Relaxed surfaces of ZrSi2O6 (C2/c)

Miller indices refer to the conventional cell with roughly a = 12.3 Å, b = 8.6 Å, c = 10.3 Å, beta = 118.7°. A slab's termination, or an adsorbate's site, needn't be the most stable one. Unless it was free, the lattice is the bulk crystal's, which may come from another functional.

A (100) slab (48 O, 16 Si and 8 Zr atoms), relaxed in r2SCAN with the first 32 atoms held:
72
Lattice="8.6477 0 0 0 10.2674 0 0 0 25.1858" pbc="T T F"
O 0.649 2.906 10.537
Si 4.193 4.26 10.51
O 7.999 8.04 10.537
Si 4.454 9.394 10.51
O 3.567 2.872 10.967
O 5.081 8.005 10.967
Zr 2.162 1.437 11.121
Zr 6.486 6.57 11.121
O 0.757 0.001 11.276
O 7.891 5.135 11.276
Si 8.517 3.747 11.732
O 4.973 5.101 11.705
Si 0.13 8.88 11.732
O 3.675 10.234 11.705
O 7.351 2.762 12.295
O 1.297 7.896 12.295
O 0.988 3.955 12.89
O 7.66 9.089 12.89
O 2.317 1.709 13.235
O 6.33 6.842 13.235
O 5.294 1.722 13.594
O 3.353 6.856 13.594
Si 6.648 2.558 13.735
Si 2 7.692 13.735
Zr 3.974 0.306 13.816
Zr 4.673 5.44 13.816
Si 2 3.188 13.898
Si 6.648 8.322 13.898
O 3.353 4.025 14.039
O 5.294 9.158 14.039
O 6.33 4.038 14.397
O 2.317 9.172 14.397
O 4.703 0.208 7.606
O 6.86 4.476 7.556
O 3.945 5.341 7.606
O 1.788 9.609 7.556
O 1.289 4.217 8.035
O 7.359 9.351 8.035
O 7.143 1.647 8.29
Si 5.485 5.096 8.267
O 1.505 6.781 8.29
Si 3.163 10.23 8.267
Si 6.221 0.256 8.401
Si 2.427 5.39 8.401
Zr 8.176 3.359 8.545
Zr 0.472 8.493 8.545
O 2.605 1.193 9.135
O 6.043 6.327 9.135
O 5.275 3.889 9.359
O 3.373 9.023 9.359
O 5.671 0.07 9.928
O 2.977 5.204 9.928
O 7.714 1.743 14.661
O 0.934 6.877 14.661
O 1.319 2.996 15.358
O 7.329 8.129 15.358
O 3.643 0.857 15.751
O 5.005 5.99 15.751
Si 0.065 2.088 15.899
Si 8.583 7.222 15.899
O 0.739 0.725 16.473
O 7.909 5.859 16.473
Zr 6.501 4.472 16.626
Zr 2.146 9.606 16.626
O 7.808 3.007 16.9
O 0.84 8.141 16.9
Si 3.953 1.638 17.121
O 4.864 2.899 17.139
Si 4.695 6.772 17.121
O 3.784 8.033 17.139
O 3.146 0.709 18.108
O 5.501 5.843 18.108

A (010) slab (72 O, 24 Si and 12 Zr atoms), relaxed in r2SCAN with the first 36 atoms held:
108
Lattice="10.2674 0 0 -4.5208 10.7807 0 0 0 27.7107" pbc="T T F"
Si -1.387 3.306 11.824
Si 2 7.474 11.824
Zr 2.567 0 12.043
O 2.906 2.111 12.342
O -2.293 8.67 12.342
O 0.001 2.85 12.45
O 0.611 7.931 12.45
O 6.285 0.222 12.664
O 3.955 4.464 12.681
O 6.925 6.316 12.681
O 4.595 10.558 12.664
O 7.896 3.87 12.991
O 2.984 6.911 12.991
O 1.165 0.581 13.7
Si 7.692 5.309 13.693
Si 3.188 5.472 13.693
O -0.552 10.2 13.7
Zr 1.437 2.695 13.855
Zr -0.824 8.086 13.855
Si 5.449 0.081 14.017
O 1.709 4.809 14.011
O -1.096 5.971 14.011
Si 5.432 10.699 14.017
O 5.245 1.521 14.72
O 5.636 9.26 14.72
O 9.186 0.926 15.03
O 6.856 5.168 15.047
O 4.025 5.613 15.047
O 1.694 9.855 15.03
O 2.872 2.541 15.261
O -2.259 8.24 15.261
O -0.033 3.279 15.369
O 0.646 7.501 15.369
Zr 0.306 5.39 15.668
Si 4.26 2.084 15.887
Si -3.647 8.697 15.887
O 4.928 3.734 7.788
O 5.952 7.047 7.788
O 7.447 2.215 8.2
O 3.433 8.566 8.2
O 4.355 0.619 8.304
O -3.742 10.161 8.304
O -1.28 4.34 8.724
Zr 5.44 5.39 8.666
O 1.892 6.441 8.724
O -0.136 1.933 8.785
Zr 5.513 2.158 8.817
Zr 5.367 8.623 8.817
O 0.749 8.848 8.785
Si 8.735 2.724 8.968
Si 2.145 8.056 8.968
Si 0.295 0.479 9.394
Si 0.318 10.302 9.394
O 6.237 0.27 9.868
O 6.841 4.811 9.912
Si -1.879 5.297 9.947
Si 2.491 5.483 9.947
O 4.039 5.97 9.912
O 4.643 10.51 9.868
O 2.569 3.898 10.32
O -1.956 6.883 10.32
O 4.893 2.81 10.645
O 5.987 7.971 10.645
O 1.272 0.544 10.663
O 8.293 2.293 10.661
O 2.587 8.488 10.661
O -0.659 10.237 10.663
O -0.986 4.706 11.127
O 1.599 6.075 11.127
Zr 7.701 0 11.269
Si 3.634 3.34 11.489
Si -3.021 7.44 11.489
Si -0.761 2.05 16.222
Si 1.373 8.731 16.222
Zr 5.44 5.39 16.442
O 3.859 0.684 16.583
O -3.247 10.096 16.583
O 4.848 3.098 17.05
O 1.602 4.847 17.048
O -0.989 5.934 17.048
O 6.033 7.683 17.05
O 8.248 2.581 17.066
O 2.632 8.2 17.066
O 0.304 1.493 17.39
O 0.309 9.288 17.39
Si 4.752 0.093 17.764
O 6.299 0.58 17.799
O 6.904 5.12 17.843
O 3.976 5.661 17.843
O 4.581 10.201 17.799
Si -4.139 10.688 17.764
Si 2.579 4.911 18.317
Si -1.966 5.869 18.317
Si 4.405 2.666 18.743
Si 6.475 8.115 18.743
Zr 7.628 3.233 18.894
O 3.009 3.457 18.926
O -2.397 7.323 18.926
Zr 3.252 7.548 18.894
Zr 7.701 0 19.044
O 4.153 1.05 18.987
O -3.54 9.731 18.987
O -1.482 4.771 19.407
O 2.095 6.01 19.407
O 5.693 3.175 19.511
O 5.187 7.605 19.511
O 8.213 1.657 19.923
O 2.667 9.124 19.923
